Relaxed structures: ScPbPBr2

Hydrostatic pressure was applied to ScPbPBr2. The atoms and the lattice relaxed at each pressure.

ScPbPBr2 (P-6m2), unstable to distortion according to a learned potential, relaxed in LDA (CP2K):
{"group": "P-6m2", "cell": {"a": 4.193, "c": 11.043}, "sites": [["Br", "2i", "2/3", "1/3", 0.334], ["P", "1e", "2/3", "1/3", 0], ["Pb", "1d", "1/3", "2/3", 0.5], ["Sc", "1a", 0, 0, 0]]}

ScPbPBr2 (P-6m2), at 1.5 GPa, relaxed in r2SCAN+rVV10 (our DFT code):
{"group": "P-6m2", "cell": {"a": 4.205, "c": 10.965}, "sites": [["Br", "2i", "2/3", "1/3", 0.3308], ["P", "1e", "2/3", "1/3", 0], ["Pb", "1d", "1/3", "2/3", 0.5], ["Sc", "1a", 0, 0, 0]]}

ScPbPBr2 (P-6m2), at 1.5 GPa, relaxed in rVV10 (our DFT code):
{"group": "P-6m2", "cell": {"a": 4.231, "c": 10.84}, "sites": [["Br", "2i", "2/3", "1/3", 0.3243], ["P", "1e", "2/3", "1/3", 0], ["Pb", "1d", "1/3", "2/3", 0.5], ["Sc", "1a", 0, 0, 0]]}

ScPbPBr2 (P-6m2), at 1.5 GPa, relaxed in LDA (CP2K):
{"group": "P-6m2", "cell": {"a": 4.148, "c": 10.561}, "sites": [["Br", "2i", "2/3", "1/3", 0.3259], ["P", "1e", "2/3", "1/3", 0], ["Pb", "1d", "1/3", "2/3", 0.5], ["Sc", "1a", 0, 0, 0]]}

ScPbPBr2 (P-6m2), at 3 GPa, relaxed in r2SCAN+rVV10 (our DFT code):
{"group": "P-6m2", "cell": {"a": 4.163, "c": 10.641}, "sites": [["Br", "2i", "2/3", "1/3", 0.3254], ["P", "1e", "2/3", "1/3", 0], ["Pb", "1d", "1/3", "2/3", 0.5], ["Sc", "1a", 0, 0, 0]]}

ScPbPBr2 (P-6m2), at 3 GPa, relaxed in rVV10 (our DFT code):
{"group": "P-6m2", "cell": {"a": 4.188, "c": 10.566}, "sites": [["Br", "2i", "2/3", "1/3", 0.3195], ["P", "1e", "2/3", "1/3", 0], ["Pb", "1d", "1/3", "2/3", 0.5], ["Sc", "1a", 0, 0, 0]]}

ScPbPBr2 (P-6m2), at 3 GPa, relaxed in LDA (CP2K):
{"group": "P-6m2", "cell": {"a": 4.109, "c": 10.295}, "sites": [["Br", "2i", "2/3", "1/3", 0.3211], ["P", "1e", "2/3", "1/3", 0], ["Pb", "1d", "1/3", "2/3", 0.5], ["Sc", "1a", 0, 0, 0]]}

ScPbPBr2 (P-6m2), at 4.5 GPa, relaxed in r2SCAN+rVV10 (our DFT code):
{"group": "P-6m2", "cell": {"a": 4.126, "c": 10.42}, "sites": [["Br", "2i", "2/3", "1/3", 0.3216], ["P", "1e", "2/3", "1/3", 0], ["Pb", "1d", "1/3", "2/3", 0.5], ["Sc", "1a", 0, 0, 0]]}

ScPbPBr2 (P-6m2), at 4.5 GPa, relaxed in rVV10 (our DFT code):
{"group": "P-6m2", "cell": {"a": 4.149, "c": 10.37}, "sites": [["Br", "2i", "2/3", "1/3", 0.316], ["P", "1e", "2/3", "1/3", 0], ["Pb", "1d", "1/3", "2/3", 0.5], ["Sc", "1a", 0, 0, 0]]}

ScPbPBr2 (P-6m2), at 4.5 GPa, relaxed in LDA (CP2K):
{"group": "P-6m2", "cell": {"a": 4.074, "c": 10.106}, "sites": [["Br", "2i", "2/3", "1/3", 0.3177], ["P", "1e", "2/3", "1/3", 0], ["Pb", "1d", "1/3", "2/3", 0.5], ["Sc", "1a", 0, 0, 0]]}
